Relaxed structures: P-3m1 SnS2(0001) on P-3m1 SrZn2P2(0001)

4 cells of SnS2(0001) on 3 of SrZn2P2(0001), with [2-1-10] along [1-100]; the film is strained by −3.9% and −3.9% in the plane and +3.8% along its normal. The learned potential PET-MAD placed the film on the substrate, for up to three pairs of terminations. DFT then relaxed up to 6 Å on each side of the interface, with the rest of the substrate held and the rest of the film rigid, and the same atoms of each slab alone.

The interface (24 P, 32 S, 16 Sn, 12 Sr and 24 Zn atoms), relaxed in r2SCAN+rVV10:
108
Lattice="0 7.0461 0 -6.1021 -3.523 0 0 0 64" pbc="T T F"
Zn -4.07 -2.347 6.866
Zn -2.036 1.176 6.866
Zn -0.002 4.699 6.866
P -2.037 -1.174 7.213
P -4.071 2.349 7.213
P -0.003 2.349 7.213
Sr -4.07 0.001 9.28
Sr -0.002 0.001 9.28
Sr -2.036 3.524 9.28
P -4.069 -2.349 11.215
P -2.035 1.174 11.215
P -0.001 4.697 11.215
Zn -2.034 -1.174 11.878
Zn -4.068 2.349 11.878
Zn 0 2.349 11.878
Zn -4.068 -2.349 13.721
Zn -2.034 1.174 13.721
Zn 0 4.697 13.721
P -2.034 -1.174 14.388
P -4.068 2.349 14.388
P 0 2.349 14.388
Sr -4.068 0 16.34
Sr 0 0 16.34
Sr -2.034 3.523 16.34
P -4.068 -2.349 18.291
P -2.034 1.174 18.291
P 0 4.697 18.291
Zn -2.034 -1.174 18.958
Zn -4.068 2.349 18.958
Zn 0 2.349 18.958
Zn -4.068 -2.349 20.8
Zn -2.034 1.174 20.8
Zn 0 4.697 20.8
P -2.034 -1.174 21.468
P -4.068 2.349 21.468
P 0 2.349 21.468
Sr -4.068 0 23.419
Sr 0 0 23.419
Sr -2.034 3.523 23.419
P -4.068 -2.349 25.37
P -2.034 1.174 25.37
P 0 4.697 25.37
Zn -2.034 -1.174 26.037
Zn -4.068 2.349 26.037
Zn 0 2.349 26.037
Zn -4.068 -2.349 27.88
Zn -2.034 1.174 27.88
Zn 0 4.697 27.88
P -2.038 -1.175 28.535
P -4.067 2.348 28.535
P -0.002 2.352 28.535
Sr -4.069 0 30.502
Sr -0.002 0 30.475
Sr -2.036 3.524 30.509
P -4.088 -2.358 32.498
P -2.018 1.162 32.498
P -0.001 4.718 32.497
Zn -2.049 -1.178 32.962
Zn -4.064 2.342 32.952
Zn -0.001 2.36 32.953
S -2.961 -1.709 35.763
S -6.048 -0.025 35.764
S -3.048 1.807 35.766
S -6.055 3.546 35.763
Sn -4.02 0.024 37.299
Sn -0.966 1.78 37.293
Sn -4.026 3.546 37.292
Sn -0.966 5.313 37.291
S -5.021 -1.747 38.804
S -1.987 0.038 38.804
S -5.053 1.777 38.805
S -1.986 3.548 38.793
S -6.051 -3.486 41.847
S -3 -1.724 41.847
S -6.051 0.037 41.847
S -3 1.799 41.847
Sn -4.018 0.037 43.363
Sn -0.967 1.799 43.363
Sn -4.018 3.56 43.363
Sn -0.967 5.322 43.363
S -5.037 -1.725 44.878
S -1.986 0.036 44.878
S -5.037 1.798 44.878
S -1.986 3.559 44.878
S -6.051 -3.486 48.001
S -3 -1.724 48.001
S -6.051 0.037 48.001
S -3 1.799 48.001
Sn -4.018 0.037 49.518
Sn -0.967 1.799 49.518
Sn -4.018 3.56 49.518
Sn -0.967 5.322 49.518
S -5.037 -1.725 51.032
S -1.986 0.036 51.032
S -5.037 1.798 51.032
S -1.986 3.559 51.032
S -6.053 -3.495 54.176
S -3.002 -1.734 54.176
S -6.053 0.028 54.176
S -3.002 1.789 54.176
Sn -4.018 0.028 55.691
Sn -0.967 1.789 55.691
Sn -4.018 3.551 55.691
Sn -0.967 5.312 55.691
S -5.037 -1.735 57.206
S -1.986 0.026 57.206
S -5.037 1.788 57.206
S -1.986 3.549 57.206

The strained slab of P-3m1 SnS2(0001) alone (32 S and 16 Sn atoms), relaxed in r2SCAN+rVV10:
48
Lattice="0 7.0461 0 -6.1021 -3.523 0 0 0 34.56" pbc="T T F"
S -6.05 0.026 6.554
S -2.999 1.789 6.554
S -6.05 3.551 6.555
S -2.999 5.312 6.553
Sn -4.015 0.027 8.068
Sn -0.964 1.789 8.069
Sn -4.014 3.551 8.069
Sn -0.964 5.312 8.069
S -5.035 -1.736 9.583
S -1.983 0.026 9.584
S -5.033 1.787 9.583
S -1.983 3.549 9.584
S -6.063 0.02 12.648
S -3.012 1.782 12.648
S -6.063 3.543 12.648
S -3.012 5.305 12.648
Sn -4.03 0.02 14.164
Sn -0.979 1.782 14.164
Sn -4.03 3.543 14.164
Sn -0.979 5.304 14.164
S -5.048 -1.743 15.679
S -1.997 0.019 15.679
S -5.048 1.781 15.679
S -1.997 3.542 15.679
S -6.063 0.02 18.802
S -3.012 1.782 18.802
S -6.063 3.543 18.802
S -3.012 5.305 18.802
Sn -4.03 0.02 20.319
Sn -0.979 1.782 20.319
Sn -4.03 3.543 20.319
Sn -0.979 5.304 20.319
S -5.048 -1.743 21.834
S -1.997 0.019 21.834
S -5.048 1.781 21.834
S -1.997 3.542 21.834
S -6.065 0.01 24.977
S -3.014 1.772 24.977
S -6.065 3.534 24.977
S -3.014 5.295 24.977
Sn -4.03 0.01 26.492
Sn -0.979 1.772 26.492
Sn -4.03 3.533 26.492
Sn -0.979 5.295 26.492
S -5.048 -1.753 28.006
S -1.997 0.009 28.006
S -5.048 1.77 28.006
S -1.997 3.532 28.006
